Relaxed point defects in SmBi2O4Br (P4/mmm)

Each is one defect in a periodic cell, named by the atoms that it adds and removes. Nearby atoms may have rearranged, and its site needn't be the most stable one. Unless it was free, the lattice is the bulk crystal's, which may come from another functional.

Sb in place of one O atom (Bi16Br8O31SbSm8, charge -1), loosely relaxed in r2SCAN:
64
Lattice="-7.8388 -7.8388 0 7.8388 -7.8388 0 0 -7.8388 9.3041" pbc="T T T"
Sm 0.002 -15.641 0.061
O -3.621 -5.931 1.127
O 3.664 -5.911 1.149
O 0.031 -9.887 1.297
O 0.003 -5.89 1.337
O -2.19 -11.84 1.382
O -3.915 -9.799 1.391
O 3.926 -9.77 1.393
O -1.887 -7.939 1.41
O 1.901 -7.912 1.407
O -1.923 -3.892 1.435
O 1.922 -3.893 1.42
O 2.287 -11.856 1.497
O -5.786 -7.867 1.458
O 5.807 -7.859 1.453
O 0.002 -1.91 1.47
Sb 0.035 -13.115 2.316
Bi -1.938 -9.936 2.432
Bi -1.881 -5.934 2.442
Bi 1.898 -5.926 2.44
Bi 1.959 -9.921 2.457
Bi -5.858 -9.81 2.514
Bi 5.862 -9.812 2.517
Bi -2.545 -13.894 2.714
Bi 2.612 -13.878 2.735
Br -0.012 -3.946 4.629
Br -3.944 -11.711 4.735
Br -0.007 -7.79 4.654
Br -0.021 -15.782 4.766
Br 3.934 -11.681 4.761
Br -3.788 -8.028 4.804
Br 3.78 -7.995 4.806
Br -0.039 -11.458 5.118
Bi -1.998 -17.599 6.666
Bi 1.982 -17.619 6.685
Bi -1.941 -13.695 6.735
Bi 1.923 -13.695 6.728
Bi 5.871 -13.742 6.741
Bi -5.888 -13.728 6.751
Bi -1.922 -9.77 6.794
Bi 1.912 -9.761 6.781
O -0.017 -17.581 7.737
O -3.924 -13.704 7.749
O 3.901 -13.711 7.741
O -1.98 -19.575 7.776
O 1.949 -19.578 7.821
O -3.926 -17.638 7.811
O 3.899 -17.647 7.823
O -1.969 -15.663 7.807
O 1.958 -15.669 7.799
O 1.916 -11.759 7.838
O -0.017 -21.558 7.886
O -5.896 -15.627 7.91
O 5.886 -15.629 7.917
O -0.007 -13.719 7.857
O -1.927 -11.757 7.853
O -0.004 -9.712 7.983
Sm -0.044 -19.506 9.029
Sm -3.892 -15.723 9.224
Sm 0.001 -15.72 9.231
Sm 3.883 -15.715 9.221
Sm -3.887 -11.755 9.227
Sm 3.878 -11.75 9.212
Sm -0.002 -11.716 9.284

Sb in place of one O atom (Bi16Br8O31SbSm8, charge +1), loosely relaxed in r2SCAN:
64
Lattice="-7.8388 -7.8388 0 7.8388 -7.8388 0 0 -7.8388 9.3041" pbc="T T T"
O -5.964 -7.996 1.124
O 5.853 -7.789 1.248
O 1.932 -3.973 1.349
O -0.044 -2.01 1.293
O -1.865 -11.905 1.448
O 1.912 -11.662 1.391
O -3.851 -9.845 1.409
O -0.038 -9.759 1.429
O 3.9 -9.768 1.398
O 1.928 -7.808 1.382
O -3.874 -5.87 1.427
O -0.024 -5.863 1.394
O 3.845 -5.893 1.383
O -2.002 -3.906 1.418
O -1.981 -7.828 1.478
Bi -5.887 -9.899 2.435
Bi 5.889 -9.774 2.424
Bi -2.147 -13.768 2.541
Bi -1.959 -9.794 2.528
Bi 1.926 -9.668 2.488
Bi -1.892 -5.882 2.523
Bi 1.917 -5.865 2.502
Sb 0.734 -14.991 2.646
Bi 2.605 -13.011 2.954
Br 0.021 -11.807 4.634
Br -7.782 -11.66 4.595
Br -3.966 -11.737 4.597
Br -3.867 -7.794 4.637
Br -0.015 -7.828 4.591
Br 3.844 -7.769 4.647
Br 4.315 -11.419 4.973
Br -0.311 -15.638 5.311
Bi -2.044 -9.847 6.649
Bi 1.995 -9.833 6.685
Bi 1.913 -17.61 6.75
Bi -5.925 -13.703 6.767
Bi -2.032 -13.714 6.79
Bi 1.924 -13.71 6.761
Bi 5.883 -13.68 6.777
Bi -1.998 -17.588 6.852
O -5.917 -15.713 7.714
O 5.833 -15.733 7.705
O -0.029 -9.875 7.691
O 1.92 -19.557 7.831
O 3.877 -17.63 7.8
O -0.03 -13.683 7.838
O 3.951 -13.708 7.821
O 1.974 -11.769 7.845
O -1.944 -19.576 7.909
O -3.977 -17.618 7.899
O 0.019 -17.622 7.937
O 1.933 -15.633 7.854
O -4.038 -13.704 7.883
O -2.021 -11.729 7.858
O -0.021 -21.563 8.008
O -2.032 -15.587 7.97
Sm -0.065 -8.019 9.005
Sm 3.897 -15.674 9.212
Sm -0.034 -11.772 9.224
Sm -3.945 -11.722 9.23
Sm 0.003 -19.512 9.258
Sm -3.965 -15.664 9.296
Sm -0.043 -15.644 9.275
Sm 3.925 -11.77 9.264

Sb in place of one O atom (Bi16Br8O31SbSm8, charge +3), loosely relaxed in r2SCAN:
64
Lattice="-7.8388 -7.8388 0 7.8388 -7.8388 0 0 -7.8388 9.3041" pbc="T T T"
Sm 3.861 -11.793 0.051
Sm -3.98 -7.804 0.051
O 1.762 -12.059 1.336
O -1.937 -11.882 1.35
O 0 -9.822 1.323
O -6.083 -7.522 1.328
O 0.083 -5.881 1.261
O 0.004 -1.939 1.322
O -3.986 -9.769 1.409
O 3.859 -9.829 1.41
O -1.924 -7.856 1.435
O 1.931 -7.847 1.412
O 5.904 -7.716 1.351
O 3.81 -5.881 1.382
O -1.924 -3.904 1.436
O 1.931 -3.921 1.416
O -3.765 -5.881 1.703
Sb 0.999 -13.713 2.21
Bi -1.947 -9.833 2.449
Bi -5.958 -9.885 2.483
Bi 5.893 -9.762 2.451
Bi 1.883 -9.726 2.48
Bi -1.655 -5.879 2.493
Bi 1.941 -5.885 2.514
Bi -2.252 -13.718 2.575
Bi 3.357 -13.719 3.735
Br -0.02 -15.675 4.646
Br -4.001 -11.879 4.591
Br 7.821 -11.686 4.573
Br 3.938 -11.174 4.616
Br -3.899 -8.436 4.616
Br -0.024 -7.921 4.574
Br 3.839 -7.725 4.589
Br -0.028 -11.76 4.652
Bi 1.938 -17.66 6.734
Bi -2.045 -17.523 6.733
Bi -2.044 -9.912 6.736
Bi 1.939 -9.777 6.732
Bi -5.923 -13.718 6.808
Bi -2.047 -13.719 6.77
Bi 1.893 -13.718 6.79
Bi 5.845 -13.717 6.769
O -2.035 -19.531 7.741
O 5.804 -15.742 7.741
O 1.899 -19.579 7.845
O -0.057 -17.582 7.775
O -5.938 -15.699 7.843
O 1.957 -15.672 7.824
O -0.023 -13.719 7.778
O 3.924 -13.718 7.839
O 1.956 -11.764 7.825
O -0.055 -9.854 7.774
O 3.87 -17.702 7.874
O -3.968 -17.574 7.872
O -2.032 -15.615 7.909
O -4.026 -13.718 7.929
O -2.03 -11.823 7.908
O -0.112 -21.557 7.982
Sm -0.097 -19.457 9.089
Sm -0.094 -7.979 9.091
Sm -0.021 -15.684 9.223
Sm 3.888 -15.707 9.232
Sm -0.021 -11.754 9.222
Sm 3.887 -11.73 9.233

Sb in place of one O atom (Bi16Br8O31SbSm8, atomic moments summing to 0.6 μB), loosely relaxed in r2SCAN:
64
Lattice="-7.8388 -7.8388 0 7.8388 -7.8388 0 0 -7.8388 9.3041" pbc="T T T"
O -3.636 -5.897 1.169
O 3.647 -5.887 1.161
O 0.001 -5.886 1.322
O -2.096 -11.825 1.428
O 0.019 -9.901 1.365
O -3.928 -9.799 1.391
O 3.928 -9.795 1.387
O -1.896 -7.914 1.408
O 1.905 -7.902 1.411
O -1.908 -3.882 1.427
O 1.907 -3.876 1.423
O 0.001 -1.88 1.434
O 2.13 -11.847 1.469
O -5.772 -7.791 1.486
O 5.77 -7.801 1.486
Sb -0.009 -13.443 2.278
Bi -1.85 -5.907 2.45
Bi 1.859 -5.898 2.445
Bi -1.957 -9.885 2.465
Bi 1.968 -9.88 2.473
Bi -5.871 -9.782 2.508
Bi 5.873 -9.793 2.508
Bi -2.66 -13.854 2.755
Bi 2.655 -13.817 2.756
Br 0 -7.783 4.644
Br -0.005 -3.945 4.626
Br -3.967 -11.7 4.729
Br 3.973 -11.684 4.735
Br -0.016 -15.831 4.782
Br -3.81 -7.986 4.773
Br 3.815 -7.976 4.795
Br -0.012 -11.486 4.951
Bi -1.978 -17.618 6.694
Bi 1.974 -17.628 6.696
Bi -1.94 -13.705 6.743
Bi 1.934 -13.704 6.736
Bi -5.883 -13.728 6.754
Bi 5.881 -13.732 6.752
Bi -1.938 -9.784 6.758
Bi 1.935 -9.78 6.756
O -1.961 -19.587 7.817
O 1.957 -19.586 7.83
O -3.918 -17.635 7.815
O -0.004 -17.614 7.786
O 3.907 -17.643 7.816
O -1.956 -15.669 7.815
O 1.954 -15.672 7.806
O -3.919 -13.713 7.769
O 3.909 -13.715 7.757
O -1.941 -11.755 7.839
O 1.94 -11.758 7.833
O -0.004 -21.556 7.891
O -5.889 -15.655 7.897
O 5.887 -15.655 7.899
O -0.001 -13.716 7.854
O -0.002 -9.751 7.909
Sm -0.014 -19.522 9.102
Sm -3.888 -15.71 9.226
Sm 0.002 -15.726 9.238
Sm 3.883 -15.71 9.218
Sm -3.898 -11.744 9.234
Sm 3.897 -11.739 9.228
Sm 0 -11.709 9.262
Sm 0 -7.842 9.276

Sb in place of one O atom (Bi16Br8O31SbSm8, charge +2, atomic moments summing to 0.6 μB), loosely relaxed in r2SCAN:
64
Lattice="-7.8388 -7.8388 0 7.8388 -7.8388 0 0 -7.8388 9.3041" pbc="T T T"
Sm -3.967 -7.837 0.003
O -6.033 -7.928 1.323
O 5.861 -7.732 1.315
O -0.051 -1.978 1.342
O 1.971 -11.655 1.418
O -3.937 -9.824 1.444
O -0.037 -9.792 1.444
O 3.914 -9.768 1.387
O 1.921 -7.814 1.379
O -3.816 -5.887 1.369
O -0.012 -5.88 1.355
O 3.772 -5.882 1.389
O -1.989 -3.918 1.421
O 1.908 -3.94 1.4
O -1.914 -11.903 1.455
O -1.966 -7.872 1.457
Bi 5.863 -9.789 2.431
Sb 0.709 -14.523 2.469
Bi -5.91 -9.922 2.488
Bi -1.97 -9.809 2.54
Bi 1.92 -9.655 2.494
Bi -1.841 -5.919 2.497
Bi 1.868 -5.874 2.528
Bi -2.309 -13.74 2.585
Bi 2.85 -12.915 2.967
Br 3.875 -15.608 4.571
Br 0.092 -11.876 4.553
Br -3.988 -11.783 4.575
Br -0.042 -7.863 4.592
Br 3.847 -7.764 4.625
Br 0.034 -3.921 4.605
Br -0.146 -15.837 4.968
Br 4.265 -11.397 5.067
Bi -2.035 -9.854 6.634
Bi 1.927 -17.648 6.742
Bi 2 -9.828 6.719
Bi -1.959 -17.594 6.843
Bi -2.002 -13.75 6.76
Bi -5.929 -13.733 6.791
Bi 1.942 -13.725 6.764
Bi 5.887 -13.677 6.797
O 5.821 -15.75 7.713
O -0.051 -9.892 7.702
O 1.928 -19.604 7.849
O 3.896 -17.655 7.794
O -5.921 -15.728 7.818
O 1.953 -15.664 7.83
O -3.996 -13.731 7.841
O -0.01 -13.72 7.811
O -2.002 -11.781 7.81
O -1.935 -19.566 7.926
O -3.95 -17.612 7.907
O 0.048 -17.642 7.935
O 3.947 -13.706 7.85
O 1.966 -11.767 7.858
O -0.042 -21.582 8.031
O -2.01 -15.61 7.952
Sm -0.107 -8.048 9.013
Sm 3.9 -15.694 9.211
Sm -0.04 -11.774 9.217
Sm -3.919 -11.734 9.194
Sm 0.009 -19.525 9.271
Sm -0.023 -15.677 9.255
Sm 3.913 -11.748 9.261
